Relaxed structures from a DFT study of the etch step (*O)3SiF + CF2(g) → (*O)2SiF-CF2-*O (CF2 inserting into the Si-O back bond) on α-cristobalite SiO2(101) with 4.9 F per nm²

They can include metastable forms, forms that only their symmetry keeps from distorting, and reference structures, such as a clean host or a free molecule. Many lattices were held, and may come from another functional. Learned potentials proposed many of the starting structures, and made any amorphous part.

A slab (1 C, 10 F, 8 H, 56 O and 32 Si atoms), relaxed in r2SCAN+rVV10 with the first 40 atoms held:
107
Lattice="12.8567 0 0 -2.0524 12.6918 0 0 0 25" pbc="T T F"
H 7.08 2.814 6
H 3.353 5.987 6
H -0.375 9.16 6
H 8.755 12.333 6
H 1.73 0.184 6.474
H 10.859 3.357 6.474
H 7.132 6.53 6.474
H 3.405 9.703 6.474
O 5.86 1.102 7.332
O 2.133 4.275 7.332
O 11.262 7.448 7.332
O 7.535 10.621 7.332
Si 6.589 2.542 7.355
Si 2.862 5.715 7.355
Si -0.866 8.888 7.355
Si 8.264 12.061 7.355
Si 2.254 0.295 7.843
O 9.267 0.518 7.774
Si 11.383 3.467 7.843
O 5.539 3.691 7.774
Si 7.656 6.64 7.843
O 1.812 6.864 7.774
Si 3.929 9.813 7.843
O 10.941 10.037 7.774
O 0 2.816 7.898
O 9.129 5.989 7.898
O 5.402 9.162 7.898
O 1.675 12.335 7.898
Si 5.232 0.017 8.345
O 2.383 1.84 8.29
Si 1.505 3.19 8.345
O 11.512 5.013 8.29
Si 10.634 6.363 8.345
O 7.785 8.186 8.29
Si 6.907 9.536 8.345
O 4.058 11.358 8.29
O 7.806 2.577 8.414
O 4.078 5.75 8.414
O 0.351 8.923 8.414
O 9.481 12.096 8.414
Si 9.104 1.719 8.845
Si 5.377 4.892 8.844
Si 1.65 8.065 8.846
Si 10.779 11.238 8.845
O 10.408 2.674 8.868
O 6.682 5.847 8.868
O 2.954 9.02 8.868
O -0.773 12.193 8.868
O 5.263 0.648 9.832
O 1.542 3.819 9.835
O 10.663 6.982 9.838
O 6.932 10.168 9.834
O 8.9 1.121 10.329
O 5.166 4.298 10.327
O 1.448 7.468 10.331
O 10.578 10.64 10.329
Si 4.724 0.354 11.324
O 0.27 2.086 11.309
Si 0.999 3.528 11.326
O 9.406 5.249 11.343
Si 10.126 6.694 11.333
O 5.671 8.424 11.305
Si 6.391 9.871 11.326
O 1.937 11.606 11.311
O -0.054 4.674 11.748
Si 9.527 1.248 11.815
O 3.67 1.498 11.751
O 7.269 3.78 11.84
Si 5.797 4.436 11.81
Si 2.072 7.609 11.817
O 9.071 7.84 11.751
Si -1.657 10.78 11.816
O 5.327 10.999 11.768
O 11.006 0.602 11.851
O 3.544 6.95 11.868
O -0.185 10.12 11.869
O 5.943 5.984 12.249
O 2.214 9.16 12.247
O -1.509 12.331 12.245
Si 12.506 0.974 12.295
O 9.659 2.796 12.261
Si 8.766 4.13 12.311
Si 5.051 7.32 12.299
Si 1.321 10.495 12.301
O 5.948 0.396 12.372
O 2.213 3.565 12.388
O 11.352 6.75 12.382
O 7.615 9.912 12.377
O 8.575 0.433 12.819
Si 3.52 2.717 12.799
O 4.821 3.658 12.824
Si -0.209 5.891 12.8
O 1.101 6.824 12.832
Si 8.915 9.061 12.798
O 10.223 9.997 12.828
Si 5.188 12.233 12.806
F 12.522 1.547 13.762
F 8.768 4.693 13.784
F 5.074 7.898 13.763
F 1.343 11.069 13.766
F 3.326 2.147 14.249
F -0.422 5.316 14.243
F 8.706 8.49 14.244
F 4.966 11.682 14.258
C 7.026 2.469 15.046
F 6.34 3.477 15.509
F 7.561 1.915 16.096

A slab (1 C, 10 F, 8 H, 56 O and 32 Si atoms), relaxed in r2SCAN+rVV10 with the first 40 atoms held:
107
Lattice="12.8567 0 0 -2.0524 12.6918 0 0 0 25" pbc="T T F"
H 7.08 2.814 6
H 3.353 5.987 6
H -0.375 9.16 6
H 8.755 12.333 6
H 1.73 0.184 6.474
H 10.859 3.357 6.474
H 7.132 6.53 6.474
H 3.405 9.703 6.474
O 5.86 1.102 7.332
O 2.133 4.275 7.332
O 11.262 7.448 7.332
O 7.535 10.621 7.332
Si 6.589 2.542 7.355
Si 2.862 5.715 7.355
Si -0.866 8.888 7.355
Si 8.264 12.061 7.355
Si 2.254 0.295 7.843
O 9.267 0.518 7.774
Si 11.383 3.467 7.843
O 5.539 3.691 7.774
Si 7.656 6.64 7.843
O 1.812 6.864 7.774
Si 3.929 9.813 7.843
O 10.941 10.037 7.774
O 0 2.816 7.898
O 9.129 5.989 7.898
O 5.402 9.162 7.898
O 1.675 12.335 7.898
Si 5.232 0.017 8.345
O 2.383 1.84 8.29
Si 1.505 3.19 8.345
O 11.512 5.013 8.29
Si 10.634 6.363 8.345
O 7.785 8.186 8.29
Si 6.907 9.536 8.345
O 4.058 11.358 8.29
O 7.806 2.577 8.414
O 4.078 5.75 8.414
O 0.351 8.923 8.414
O 9.481 12.096 8.414
Si 9.1 1.715 8.848
Si 5.377 4.891 8.847
Si 1.65 8.063 8.845
Si 10.775 11.236 8.845
O 10.404 2.674 8.867
O 6.682 5.846 8.867
O 2.953 9.022 8.867
O -0.777 12.194 8.869
O 5.247 0.636 9.84
O 1.559 3.871 9.809
O 10.685 7.009 9.826
O 6.94 10.178 9.832
O 8.902 1.12 10.344
O 5.191 4.288 10.334
O 1.464 7.456 10.329
O 10.553 10.625 10.32
O 5.729 8.352 11.232
O 1.765 11.617 11.221
Si 4.622 0.327 11.294
O 9.512 5.235 11.312
Si 10.189 6.698 11.329
Si 6.404 9.819 11.311
O 11.291 0.787 11.395
Si 1.179 3.612 11.352
O 0.671 2.092 11.46
Si 9.783 1.263 11.694
O 3.651 1.534 11.73
O 7.377 3.784 11.754
Si 5.89 4.399 11.793
O 0.047 4.663 11.814
Si 2.109 7.63 11.805
O 9.112 7.81 11.781
O -0.23 9.994 11.835
Si -1.669 10.73 11.802
O 5.302 10.905 11.772
O 3.578 6.968 11.857
Si 12.673 0.968 12.206
O 9.766 2.786 12.212
O 2.236 9.199 12.184
Si 1.253 10.472 12.239
O -1.43 12.272 12.223
O 2.468 3.802 12.305
Si 8.865 4.114 12.267
O 5.968 5.942 12.26
Si 5.098 7.291 12.269
O 5.796 0.223 12.399
O 11.425 6.756 12.362
O 7.599 9.848 12.389
O 9.305 0.224 12.843
Si 3.614 2.767 12.776
O 5.022 3.535 12.839
Si -0.141 5.913 12.825
Si 8.915 9.03 12.821
O 10.193 10.006 12.835
O 1.155 6.863 12.851
Si 4.782 11.836 12.98
C 8.269 0.141 13.729
F 12.38 1.422 13.684
F 8.838 4.659 13.741
F 5.153 7.922 13.71
F 1.247 11.074 13.692
F 7.858 1.407 14.077
F 4.107 10.948 14.087
F 3.278 2.218 14.205
F -0.374 5.372 14.278
F 8.717 8.467 14.269
F 6.698 12.264 14.86

A slab (1 C, 10 F, 8 H, 56 O and 32 Si atoms), relaxed in r2SCAN+rVV10 with the first 40 atoms held:
107
Lattice="12.8567 0 0 -2.0524 12.6918 0 0 0 25" pbc="T T F"
H 7.08 2.814 6
H 3.353 5.987 6
H -0.375 9.16 6
H 8.755 12.333 6
H 1.73 0.184 6.474
H 10.859 3.357 6.474
H 7.132 6.53 6.474
H 3.405 9.703 6.474
O 5.86 1.102 7.332
O 2.133 4.275 7.332
O 11.262 7.448 7.332
O 7.535 10.621 7.332
Si 6.589 2.542 7.355
Si 2.862 5.715 7.355
Si -0.866 8.888 7.355
Si 8.264 12.061 7.355
Si 2.254 0.295 7.843
O 9.267 0.518 7.774
Si 11.383 3.467 7.843
O 5.539 3.691 7.774
Si 7.656 6.64 7.843
O 1.812 6.864 7.774
Si 3.929 9.813 7.843
O 10.941 10.037 7.774
O 0 2.816 7.898
O 9.129 5.989 7.898
O 5.402 9.162 7.898
O 1.675 12.335 7.898
Si 5.232 0.017 8.345
O 2.383 1.84 8.29
Si 1.505 3.19 8.345
O 11.512 5.013 8.29
Si 10.634 6.363 8.345
O 7.785 8.186 8.29
Si 6.907 9.536 8.345
O 4.058 11.358 8.29
O 7.806 2.577 8.414
O 4.078 5.75 8.414
O 0.351 8.923 8.414
O 9.481 12.096 8.414
Si 9.103 1.719 8.844
Si 5.377 4.891 8.846
Si 1.65 8.065 8.845
Si 10.779 11.238 8.845
O 10.409 2.673 8.868
O 6.681 5.847 8.868
O 2.954 9.02 8.868
O -0.773 12.193 8.868
O 5.271 0.649 9.833
O 1.536 3.812 9.837
O 10.661 6.997 9.834
O 6.939 10.169 9.831
O 8.89 1.125 10.327
O 5.177 4.294 10.331
O 1.451 7.467 10.33
O 10.577 10.643 10.33
Si 4.738 0.364 11.329
O 0.288 2.08 11.345
Si 1.005 3.527 11.334
O 9.403 5.258 11.311
Si 10.124 6.703 11.327
O 5.669 8.444 11.322
Si 6.407 9.882 11.326
O 1.96 11.614 11.323
O 11.005 0.613 11.821
Si 9.531 1.265 11.806
O 3.685 1.511 11.751
Si 5.806 4.44 11.815
O -0.05 4.672 11.753
Si 2.077 7.61 11.815
O 9.062 7.832 11.77
O -0.165 10.13 11.843
Si -1.646 10.771 11.813
O 5.357 11.029 11.754
O 7.278 3.779 11.864
O 3.55 6.95 11.866
O 9.679 2.815 12.24
O 5.951 5.993 12.237
O 2.226 9.161 12.242
Si 12.497 0.961 12.306
Si 8.783 4.148 12.299
Si 5.054 7.325 12.302
Si 1.333 10.496 12.298
O -1.517 12.319 12.261
O 5.959 0.411 12.383
O 2.232 3.586 12.381
O 11.352 6.746 12.375
O 7.635 9.926 12.369
O 8.565 0.49 12.832
Si 3.528 2.727 12.802
O 4.837 3.661 12.837
Si -0.207 5.894 12.798
O 1.102 6.828 12.83
Si 8.926 9.068 12.806
O 10.265 9.953 12.821
Si 5.205 12.247 12.803
F 12.486 1.525 13.779
F 8.804 4.715 13.767
F 5.073 7.885 13.773
F 1.34 11.056 13.769
F 3.31 2.154 14.245
F -0.419 5.324 14.244
F 8.701 8.521 14.259
F 4.997 11.678 14.25
C 8.851 12.004 14.98
F 7.927 12.649 15.633
F 9.798 11.798 15.851

A slab (1 C, 10 F, 8 H, 56 O and 32 Si atoms), relaxed in r2SCAN+rVV10 with the first 40 atoms held:
107
Lattice="12.8567 0 0 -2.0524 12.6918 0 0 0 25" pbc="T T F"
H 7.08 2.814 6
H 3.353 5.987 6
H -0.375 9.16 6
H 8.755 12.333 6
H 1.73 0.184 6.474
H 10.859 3.357 6.474
H 7.132 6.53 6.474
H 3.405 9.703 6.474
O 5.86 1.102 7.332
O 2.133 4.275 7.332
O 11.262 7.448 7.332
O 7.535 10.621 7.332
Si 6.589 2.542 7.355
Si 2.862 5.715 7.355
Si -0.866 8.888 7.355
Si 8.264 12.061 7.355
Si 2.254 0.295 7.843
O 9.267 0.518 7.774
Si 11.383 3.467 7.843
O 5.539 3.691 7.774
Si 7.656 6.64 7.843
O 1.812 6.864 7.774
Si 3.929 9.813 7.843
O 10.941 10.037 7.774
O 0 2.816 7.898
O 9.129 5.989 7.898
O 5.402 9.162 7.898
O 1.675 12.335 7.898
Si 5.232 0.017 8.345
O 2.383 1.84 8.29
Si 1.505 3.19 8.345
O 11.512 5.013 8.29
Si 10.634 6.363 8.345
O 7.785 8.186 8.29
Si 6.907 9.536 8.345
O 4.058 11.358 8.29
O 7.806 2.577 8.414
O 4.078 5.75 8.414
O 0.351 8.923 8.414
O 9.481 12.096 8.414
Si 9.104 1.719 8.845
Si 5.376 4.892 8.845
Si 1.651 8.062 8.848
Si 10.779 11.238 8.845
O 10.409 2.674 8.868
O 6.681 5.846 8.867
O 2.952 9.023 8.866
O -0.773 12.193 8.867
O 5.261 0.65 9.832
O 1.529 3.817 9.835
O 10.66 6.992 9.834
O 6.937 10.17 9.832
O 8.896 1.128 10.331
O 5.168 4.298 10.329
O 1.469 7.447 10.326
O 10.575 10.649 10.332
Si 4.679 0.409 11.317
O 0.198 2.143 11.333
Si 0.955 3.572 11.323
O 9.323 5.304 11.313
Si 10.079 6.733 11.318
O 5.585 8.486 11.298
Si 6.352 9.909 11.312
O 1.834 11.693 11.321
O 3.661 1.599 11.702
O -0.078 4.748 11.71
O 9.041 7.906 11.705
O 5.318 11.085 11.7
Si 9.489 1.296 11.827
Si 5.768 4.478 11.82
Si 2.048 7.651 11.828
Si -1.697 10.818 11.831
O 10.956 0.63 11.916
O 7.228 3.797 11.912
O -0.232 10.15 11.934
O 3.51 6.981 11.963
O 2.2 9.227 12.138
O 9.638 2.853 12.23
O 5.931 6.037 12.204
O -1.546 12.376 12.233
Si 12.465 1.016 12.321
Si 8.739 4.184 12.311
Si 5.031 7.366 12.317
Si 1.287 10.536 12.294
O 5.881 0.422 12.394
O 2.16 3.614 12.397
O 11.275 6.766 12.399
O 7.549 9.933 12.394
O 8.49 0.535 12.835
Si 3.479 2.779 12.789
O 4.767 3.74 12.843
Si -0.253 5.942 12.787
O 1.022 6.918 12.826
Si 8.868 9.096 12.786
O 10.155 10.059 12.833
Si 5.145 12.271 12.783
F 12.513 1.571 13.792
F 8.791 4.749 13.779
F 5.161 7.933 13.778
F 1.381 11.048 13.784
F 3.284 2.159 14.216
F -0.434 5.334 14.221
F 8.676 8.486 14.218
F 4.944 11.654 14.211
C 2.519 8.61 15.265
F 1.427 8.707 15.975
F 3.424 9.238 15.955

A slab (1 C, 10 F, 8 H, 56 O and 32 Si atoms), relaxed in r2SCAN+rVV10 with the first 40 atoms held:
107
Lattice="12.8567 0 0 -2.0524 12.6918 0 0 0 25" pbc="T T F"
H 7.08 2.814 6
H 3.353 5.987 6
H -0.375 9.16 6
H 8.755 12.333 6
H 1.73 0.184 6.474
H 10.859 3.357 6.474
H 7.132 6.53 6.474
H 3.405 9.703 6.474
O 5.86 1.102 7.332
O 2.133 4.275 7.332
O 11.262 7.448 7.332
O 7.535 10.621 7.332
Si 6.589 2.542 7.355
Si 2.862 5.715 7.355
Si -0.866 8.888 7.355
Si 8.264 12.061 7.355
Si 2.254 0.295 7.843
O 9.267 0.518 7.774
Si 11.383 3.467 7.843
O 5.539 3.691 7.774
Si 7.656 6.64 7.843
O 1.812 6.864 7.774
Si 3.929 9.813 7.843
O 10.941 10.037 7.774
O 0 2.816 7.898
O 9.129 5.989 7.898
O 5.402 9.162 7.898
O 1.675 12.335 7.898
Si 5.232 0.017 8.345
O 2.383 1.84 8.29
Si 1.505 3.19 8.345
O 11.512 5.013 8.29
Si 10.634 6.363 8.345
O 7.785 8.186 8.29
Si 6.907 9.536 8.345
O 4.058 11.358 8.29
O 7.806 2.577 8.414
O 4.078 5.75 8.414
O 0.351 8.923 8.414
O 9.481 12.096 8.414
Si 9.104 1.719 8.846
Si 5.376 4.892 8.844
Si 1.65 8.065 8.846
Si 10.779 11.238 8.845
O 10.409 2.674 8.868
O 6.682 5.846 8.868
O 2.954 9.02 8.868
O -0.773 12.193 8.868
O 5.264 0.646 9.833
O 1.543 3.818 9.835
O 10.665 6.985 9.837
O 6.934 10.168 9.834
O 8.899 1.126 10.331
O 5.165 4.299 10.328
O 1.446 7.468 10.33
O 10.576 10.641 10.329
Si 4.72 0.356 11.323
O 0.265 2.088 11.311
Si 0.995 3.529 11.325
O 9.403 5.248 11.329
Si 10.123 6.694 11.329
O 5.659 8.428 11.301
Si 6.386 9.872 11.323
O 1.929 11.61 11.312
O 3.668 1.504 11.745
O -0.056 4.678 11.744
O 9.068 7.841 11.747
Si 9.521 1.254 11.819
O 7.266 3.785 11.845
Si 5.795 4.441 11.811
Si 2.066 7.611 11.818
Si -1.663 10.781 11.817
O 5.324 11.005 11.757
O 11 0.608 11.858
O 3.538 6.95 11.873
O -0.191 10.121 11.873
O 5.938 5.99 12.247
O 2.209 9.162 12.245
O -1.516 12.332 12.247
Si 12.502 0.978 12.298
O 9.653 2.801 12.266
Si 8.764 4.139 12.311
Si 5.044 7.324 12.299
Si 1.315 10.497 12.302
O 5.941 0.397 12.376
O 2.208 3.566 12.391
O 11.344 6.747 12.384
O 7.606 9.909 12.379
O 8.568 0.436 12.82
Si 3.517 2.72 12.796
O 4.817 3.663 12.825
Si -0.214 5.891 12.799
O 1.093 6.828 12.833
Si 8.909 9.059 12.796
O 10.214 9.999 12.827
Si 5.184 12.232 12.802
F 12.523 1.55 13.765
F 8.775 4.722 13.774
F 5.072 7.904 13.762
F 1.339 11.07 13.768
F 3.334 2.146 14.246
F -0.423 5.311 14.241
F 8.701 8.487 14.241
F 4.963 11.672 14.251
C 6.92 2.443 15.022
F 6.428 3.565 15.467
F 6.895 1.635 16.041

A slab (1 C, 10 F, 8 H, 56 O and 32 Si atoms), relaxed in r2SCAN+rVV10 with the first 40 atoms held:
107
Lattice="12.8567 0 0 -2.0524 12.6918 0 0 0 25" pbc="T T F"
H 7.08 2.814 6
H 3.353 5.987 6
H -0.375 9.16 6
H 8.755 12.333 6
H 1.73 0.184 6.474
H 10.859 3.357 6.474
H 7.132 6.53 6.474
H 3.405 9.703 6.474
O 5.86 1.102 7.332
O 2.133 4.275 7.332
O 11.262 7.448 7.332
O 7.535 10.621 7.332
Si 6.589 2.542 7.355
Si 2.862 5.715 7.355
Si -0.866 8.888 7.355
Si 8.264 12.061 7.355
Si 2.254 0.295 7.843
O 9.267 0.518 7.774
Si 11.383 3.467 7.843
O 5.539 3.691 7.774
Si 7.656 6.64 7.843
O 1.812 6.864 7.774
Si 3.929 9.813 7.843
O 10.941 10.037 7.774
O 0 2.816 7.898
O 9.129 5.989 7.898
O 5.402 9.162 7.898
O 1.675 12.335 7.898
Si 5.232 0.017 8.345
O 2.383 1.84 8.29
Si 1.505 3.19 8.345
O 11.512 5.013 8.29
Si 10.634 6.363 8.345
O 7.785 8.186 8.29
Si 6.907 9.536 8.345
O 4.058 11.358 8.29
O 7.806 2.577 8.414
O 4.078 5.75 8.414
O 0.351 8.923 8.414
O 9.481 12.096 8.414
Si 9.104 1.719 8.846
Si 5.376 4.892 8.844
Si 1.65 8.065 8.845
Si 10.779 11.238 8.845
O 10.409 2.674 8.868
O 6.682 5.846 8.868
O 2.954 9.02 8.868
O -0.773 12.193 8.868
O 5.263 0.648 9.832
O 1.544 3.821 9.834
O 10.663 6.981 9.839
O 6.934 10.17 9.833
O 8.901 1.124 10.33
O 5.165 4.299 10.328
O 1.447 7.469 10.331
O 10.577 10.64 10.329
Si 4.724 0.355 11.324
O 0.271 2.087 11.306
Si 1 3.529 11.324
O 9.407 5.249 11.344
Si 10.127 6.694 11.334
O 5.67 8.425 11.298
Si 6.391 9.871 11.324
O 1.935 11.608 11.312
O -0.053 4.676 11.747
Si 9.526 1.251 11.817
O 3.673 1.502 11.751
O 7.267 3.783 11.84
Si 5.795 4.439 11.811
Si 2.071 7.611 11.817
O 9.073 7.841 11.752
Si -1.658 10.781 11.816
O 5.328 10.999 11.766
O 11.006 0.607 11.856
O 3.543 6.952 11.866
O -0.186 10.121 11.871
O 5.941 5.987 12.249
O 2.213 9.162 12.246
O -1.51 12.332 12.244
Si 12.508 0.977 12.294
O 9.655 2.798 12.266
Si 8.763 4.133 12.314
Si 5.05 7.324 12.296
Si 1.319 10.497 12.301
O 5.947 0.395 12.372
O 2.213 3.566 12.388
O 11.353 6.75 12.383
O 7.613 9.911 12.377
O 8.574 0.435 12.821
Si 3.52 2.719 12.8
O 4.82 3.662 12.827
Si -0.207 5.891 12.799
O 1.102 6.825 12.833
Si 8.915 9.061 12.798
O 10.221 10 12.828
Si 5.188 12.232 12.805
F 12.532 1.552 13.759
F 8.763 4.7 13.786
F 5.074 7.908 13.757
F 1.342 11.07 13.767
F 3.326 2.146 14.249
F -0.419 5.314 14.243
F 8.705 8.491 14.244
F 4.967 11.68 14.257
C 7.023 2.396 15.088
F 6.182 3.224 15.64
F 7.703 1.896 16.079

A slab (1 C, 10 F, 8 H, 56 O and 32 Si atoms), relaxed in r2SCAN+rVV10 with the first 40 atoms held:
107
Lattice="12.8567 0 0 -2.0524 12.6918 0 0 0 25" pbc="T T F"
H 7.08 2.814 6
H 3.353 5.987 6
H -0.375 9.16 6
H 8.755 12.333 6
H 1.73 0.184 6.474
H 10.859 3.357 6.474
H 7.132 6.53 6.474
H 3.405 9.703 6.474
O 5.86 1.102 7.332
O 2.133 4.275 7.332
O 11.262 7.448 7.332
O 7.535 10.621 7.332
Si 6.589 2.542 7.355
Si 2.862 5.715 7.355
Si -0.866 8.888 7.355
Si 8.264 12.061 7.355
Si 2.254 0.295 7.843
O 9.267 0.518 7.774
Si 11.383 3.467 7.843
O 5.539 3.691 7.774
Si 7.656 6.64 7.843
O 1.812 6.864 7.774
Si 3.929 9.813 7.843
O 10.941 10.037 7.774
O 0 2.816 7.898
O 9.129 5.989 7.898
O 5.402 9.162 7.898
O 1.675 12.335 7.898
Si 5.232 0.017 8.345
O 2.383 1.84 8.29
Si 1.505 3.19 8.345
O 11.512 5.013 8.29
Si 10.634 6.363 8.345
O 7.785 8.186 8.29
Si 6.907 9.536 8.345
O 4.058 11.358 8.29
O 7.806 2.577 8.414
O 4.078 5.75 8.414
O 0.351 8.923 8.414
O 9.481 12.096 8.414
Si 9.099 1.715 8.848
Si 5.377 4.89 8.847
Si 1.65 8.063 8.845
Si 10.775 11.237 8.845
O 10.403 2.675 8.866
O 6.681 5.847 8.867
O 2.953 9.023 8.868
O -0.777 12.194 8.869
O 5.247 0.639 9.838
O 1.554 3.869 9.81
O 10.686 7.013 9.824
O 6.942 10.18 9.83
O 8.906 1.12 10.345
O 5.193 4.286 10.334
O 1.467 7.456 10.33
O 10.557 10.627 10.322
O 5.725 8.374 11.249
Si 4.642 0.347 11.304
O 9.515 5.242 11.315
Si 10.192 6.704 11.328
Si 6.413 9.835 11.314
O 1.793 11.632 11.259
O 11.303 0.802 11.383
Si 1.184 3.619 11.357
O 0.689 2.097 11.485
Si 9.794 1.27 11.69
O 3.669 1.553 11.736
O 7.382 3.786 11.751
Si 5.897 4.408 11.789
O 0.05 4.668 11.819
Si 2.115 7.631 11.803
O 9.113 7.814 11.779
O -0.214 10.008 11.826
Si -1.658 10.733 11.802
O 5.32 10.932 11.769
O 3.584 6.967 11.853
Si 12.676 0.972 12.212
O 9.772 2.793 12.208
O 5.985 5.956 12.241
O 2.247 9.199 12.182
O -1.43 12.275 12.228
O 2.481 3.823 12.298
Si 8.868 4.118 12.266
Si 5.101 7.297 12.271
Si 1.267 10.474 12.253
O 5.832 0.264 12.394
O 11.431 6.766 12.356
O 7.615 9.864 12.383
O 9.33 0.233 12.847
Si 3.623 2.789 12.778
O 5.029 3.56 12.848
Si -0.139 5.922 12.825
Si 8.924 9.036 12.818
O 10.211 9.999 12.837
O 1.161 6.868 12.851
Si 4.802 11.862 12.977
C 8.299 0.14 13.739
F 12.364 1.417 13.688
F 8.838 4.658 13.742
F 5.15 7.904 13.723
F 1.247 11.047 13.717
F 7.904 1.4 14.12
F 4.108 10.976 14.075
F 3.278 2.245 14.207
F -0.379 5.387 14.278
F 8.717 8.473 14.266
F 6.734 12.231 14.852

A slab (1 C, 10 F, 8 H, 56 O and 32 Si atoms), relaxed in r2SCAN+rVV10 with the first 40 atoms held:
107
Lattice="12.8567 0 0 -2.0524 12.6918 0 0 0 25" pbc="T T F"
H 7.08 2.814 6
H 3.353 5.987 6
H -0.375 9.16 6
H 8.755 12.333 6
H 1.73 0.184 6.474
H 10.859 3.357 6.474
H 7.132 6.53 6.474
H 3.405 9.703 6.474
O 5.86 1.102 7.332
O 2.133 4.275 7.332
O 11.262 7.448 7.332
O 7.535 10.621 7.332
Si 6.589 2.542 7.355
Si 2.862 5.715 7.355
Si -0.866 8.888 7.355
Si 8.264 12.061 7.355
Si 2.254 0.295 7.843
O 9.267 0.518 7.774
Si 11.383 3.467 7.843
O 5.539 3.691 7.774
Si 7.656 6.64 7.843
O 1.812 6.864 7.774
Si 3.929 9.813 7.843
O 10.941 10.037 7.774
O 0 2.816 7.898
O 9.129 5.989 7.898
O 5.402 9.162 7.898
O 1.675 12.335 7.898
Si 5.232 0.017 8.345
O 2.383 1.84 8.29
Si 1.505 3.19 8.345
O 11.512 5.013 8.29
Si 10.634 6.363 8.345
O 7.785 8.186 8.29
Si 6.907 9.536 8.345
O 4.058 11.358 8.29
O 7.806 2.577 8.414
O 4.078 5.75 8.414
O 0.351 8.923 8.414
O 9.481 12.096 8.414
Si 5.377 4.892 8.845
Si 1.65 8.065 8.845
Si 10.776 11.238 8.846
Si 9.101 1.713 8.853
O 10.407 2.667 8.861
O 6.679 5.848 8.865
O 2.954 9.02 8.868
O -0.774 12.191 8.866
O 5.25 0.624 9.847
O 1.545 3.841 9.823
O 10.706 7.032 9.813
O 6.936 10.163 9.834
O 5.175 4.292 10.328
O 1.45 7.469 10.331
O 10.545 10.66 10.334
O 8.916 1.12 10.352
O 1.71 11.651 11.226
Si 4.586 0.351 11.293
O 0.236 2.184 11.341
Si 0.989 3.612 11.318
O 9.187 5.51 11.261
Si 10.09 6.843 11.288
O 5.593 8.45 11.287
Si 6.341 9.883 11.304
O 9.136 8.086 11.644
O 3.609 1.574 11.672
O -0.046 4.786 11.699
O 5.3 11.061 11.675
Si 9.586 1.482 11.782
Si 5.791 4.449 11.817
Si 2.024 7.67 11.83
Si -1.73 10.853 11.829
O 10.988 0.703 11.928
O 9.812 3.077 11.898
O 7.274 3.816 11.882
O -0.308 10.094 11.936
O 3.486 7 11.955
Si 8.783 4.278 12.205
O 5.895 6.007 12.232
O 2.153 9.241 12.19
O -1.502 12.413 12.176
Si 12.515 1.05 12.321
Si 5.015 7.348 12.315
Si 1.201 10.534 12.277
O 5.717 0.247 12.447
O 2.21 3.659 12.375
O 11.263 6.772 12.391
O 7.499 9.931 12.419
Si 3.487 2.757 12.768
O 4.821 3.652 12.825
Si -0.262 5.959 12.788
O 1.009 6.943 12.847
Si 8.866 9.179 12.797
O 10.089 10.218 12.883
O 8.579 1.169 13.008
Si 4.74 11.857 12.96
F 8.91 4.713 13.71
F 1.263 11.147 13.723
C 8.152 0.161 13.825
F 12.587 1.575 13.801
F 5.119 7.933 13.772
F 4.099 10.843 13.977
F 3.26 2.137 14.189
F -0.457 5.336 14.212
F 8.707 8.483 14.191
F 7.169 12.11 14.236
F 7.647 0.749 14.944

A slab (1 C, 10 F, 8 H, 56 O and 32 Si atoms), relaxed in r2SCAN+rVV10 with the first 40 atoms held:
107
Lattice="12.8567 0 0 -2.0524 12.6918 0 0 0 25" pbc="T T F"
H 7.08 2.814 6
H 3.353 5.987 6
H -0.375 9.16 6
H 8.755 12.333 6
H 1.73 0.184 6.474
H 10.859 3.357 6.474
H 7.132 6.53 6.474
H 3.405 9.703 6.474
O 5.86 1.102 7.332
O 2.133 4.275 7.332
O 11.262 7.448 7.332
O 7.535 10.621 7.332
Si 6.589 2.542 7.355
Si 2.862 5.715 7.355
Si -0.866 8.888 7.355
Si 8.264 12.061 7.355
Si 2.254 0.294 7.843
O 9.266 0.518 7.774
Si 11.383 3.467 7.843
O 5.539 3.691 7.774
Si 7.656 6.64 7.843
O 1.812 6.864 7.774
Si 3.929 9.813 7.843
O 10.942 10.037 7.774
O 0 2.816 7.898
O 9.129 5.989 7.898
O 5.402 9.162 7.898
O 1.675 12.335 7.898
Si 5.232 0.017 8.345
O 2.383 1.84 8.29
Si 1.505 3.19 8.345
O 11.512 5.013 8.29
Si 10.634 6.363 8.345
O 7.785 8.186 8.29
Si 6.907 9.536 8.345
O 4.058 11.358 8.29
O 7.806 2.577 8.414
O 4.078 5.75 8.414
O 0.351 8.923 8.414
O 9.48 12.096 8.414
Si 9.103 1.716 8.85
Si 5.378 4.891 8.847
Si 1.65 8.064 8.845
Si 10.779 11.239 8.845
O 10.407 2.672 8.866
O 6.679 5.85 8.867
O 2.953 9.023 8.87
O -0.772 12.192 8.868
O 5.275 0.661 9.825
O 1.553 3.828 9.828
O 10.701 7.013 9.823
O 6.854 10.175 9.837
O 8.917 1.118 10.34
O 5.199 4.28 10.331
O 1.464 7.444 10.322
O 10.569 10.658 10.336
Si 4.772 0.421 11.333
O 0.275 2.08 11.279
Si 1.003 3.519 11.311
O 9.364 5.347 11.292
Si 10.184 6.736 11.323
O 5.95 8.302 11.428
Si 6.531 9.807 11.373
O 2.189 11.602 11.458
O 3.585 1.461 11.691
O -0.064 4.645 11.741
O -0.067 10.234 11.68
Si 9.578 1.354 11.798
Si 5.824 4.358 11.822
O 3.636 6.997 11.779
Si 2.125 7.576 11.794
O 9.169 7.891 11.779
Si -1.565 10.813 11.777
O 11.008 0.615 11.89
O 7.317 3.732 11.856
O 5.382 10.814 11.97
O 9.805 2.926 12.09
O 7.86 10.042 12.244
O -1.481 12.357 12.237
O 5.986 0.753 12.342
Si 12.524 0.987 12.295
Si 8.818 4.184 12.253
O 5.946 5.879 12.333
Si 5.126 7.258 12.339
O 2.197 9.109 12.26
Si 1.394 10.492 12.311
O 2.22 3.571 12.373
O 11.42 6.746 12.361
Si 3.492 2.667 12.768
O 4.846 3.535 12.8
Si -0.158 5.866 12.79
O 1.199 6.731 12.807
Si 9.065 9.134 12.796
O 8.595 0.781 12.933
O 10.433 9.975 12.854
C 5.133 11.12 13.298
Si 7.132 0.306 13.372
F 8.844 4.69 13.743
F 3.945 10.549 13.659
F 12.565 1.582 13.751
F 5.048 7.806 13.81
F 1.221 10.995 13.791
F 6.06 10.558 14.123
F 3.278 2.071 14.202
F -0.386 5.315 14.24
F 8.744 8.625 14.243
F 6.807 0.855 14.804
